Relaxed structures: Fm-3m SrO(100) on I-42m Cu2ZnGeS4(001)

2 cells of SrO(100) on 1 of Cu2ZnGeS4(001), with [010] along [100]; the film is strained by +2.2% and +2.2% in the plane and −0.9% along its normal. The learned potential PET-MAD placed the film on the substrate, for up to three pairs of terminations. DFT then relaxed up to 6 Å on each side of the interface, with the rest of the substrate held and the rest of the film rigid, and the same atoms of each slab alone.

The interface (10 Cu, 5 Ge, 14 O, 20 S, 14 Sr and 5 Zn atoms), relaxed in r2SCAN+rVV10:
68
Lattice="5.2623 0 0 0 5.2623 0 0 0 56" pbc="T T F"
Cu 2.623 0.004 6.83
S 1.218 1.538 7.088
S 4.032 3.737 7.087
Zn 5.259 0.003 8.42
Ge 2.628 2.635 8.465
S 3.899 1.348 9.818
S 1.359 3.926 9.818
Cu 2.632 0.003 11.122
Cu 0.004 2.632 11.095
S 1.276 1.276 12.415
S 3.986 3.986 12.415
Ge 0 0 13.761
Zn 2.631 2.631 13.761
S 3.986 1.276 15.106
S 1.276 3.986 15.106
Cu 2.631 0 16.406
Cu 0 2.631 16.406
S 1.355 1.355 17.705
S 3.907 3.907 17.705
Zn 0 0 19.051
Ge 2.631 2.631 19.051
S 3.907 1.355 20.396
S 1.355 3.907 20.396
Cu 2.631 0 21.696
Cu 0 2.631 21.696
S 1.276 1.276 22.995
S 3.986 3.986 22.995
Ge 0 0 24.341
Zn 2.631 2.631 24.341
S 3.986 1.276 25.686
S 1.276 3.986 25.686
Cu 0 2.631 26.989
Cu 2.632 5.261 26.981
S 1.351 1.341 28.279
S 3.914 3.921 28.281
Ge 2.632 2.629 29.602
Zn 0.004 5.261 29.658
S 3.96 1.454 30.986
S 1.312 3.812 30.986
Cu 2.662 5.242 32.005
Sr 2.678 2.595 33.883
Sr 0.045 5.229 33.927
O 2.682 5.22 33.947
O 0.05 2.577 34.096
O 2.679 2.594 36.437
O 0.047 5.222 36.432
Sr 0.047 2.594 36.468
Sr 2.678 5.225 36.467
O 0.048 2.593 39.004
Sr 2.679 2.593 39.004
Sr 0.048 5.224 39.004
O 2.679 5.224 39.004
Sr 0.048 2.593 41.555
O 2.679 2.593 41.555
O 0.048 5.224 41.555
Sr 2.679 5.224 41.555
O 0.048 2.593 44.106
Sr 2.679 2.593 44.106
Sr 0.048 5.224 44.106
O 2.679 5.224 44.106
Sr 0.05 2.594 46.659
O 2.675 2.59 46.663
O 0.044 5.221 46.663
Sr 2.681 5.226 46.659
O 0.046 2.583 49.115
O 2.677 5.214 49.115
Sr 2.677 2.591 49.173
Sr 0.046 5.222 49.173

The strained slab of Fm-3m SrO(100) alone (14 O and 14 Sr atoms), relaxed in r2SCAN+rVV10:
28
Lattice="5.2623 0 0 0 5.2623 0 0 0 28.8" pbc="T T F"
O 0.051 2.592 6.844
Sr 2.682 2.596 6.792
Sr 0.051 5.227 6.792
O 2.683 5.223 6.844
Sr 0.051 2.596 9.305
O 2.682 2.595 9.28
O 0.051 5.226 9.28
Sr 2.683 5.228 9.305
O 0.052 2.597 11.849
Sr 2.683 2.597 11.849
Sr 0.052 5.228 11.849
O 2.683 5.228 11.849
Sr 0.052 2.597 14.4
O 2.683 2.597 14.4
O 0.052 5.228 14.4
Sr 2.683 5.228 14.4
O 0.052 2.597 16.952
Sr 2.683 2.597 16.952
Sr 0.052 5.228 16.952
O 2.683 5.228 16.952
Sr 0.054 2.598 19.505
O 2.679 2.594 19.508
O 0.048 5.225 19.508
Sr 2.685 5.23 19.505
O 0.05 2.587 21.961
Sr 2.681 2.595 22.019
Sr 0.05 5.226 22.019
O 2.681 5.218 21.961
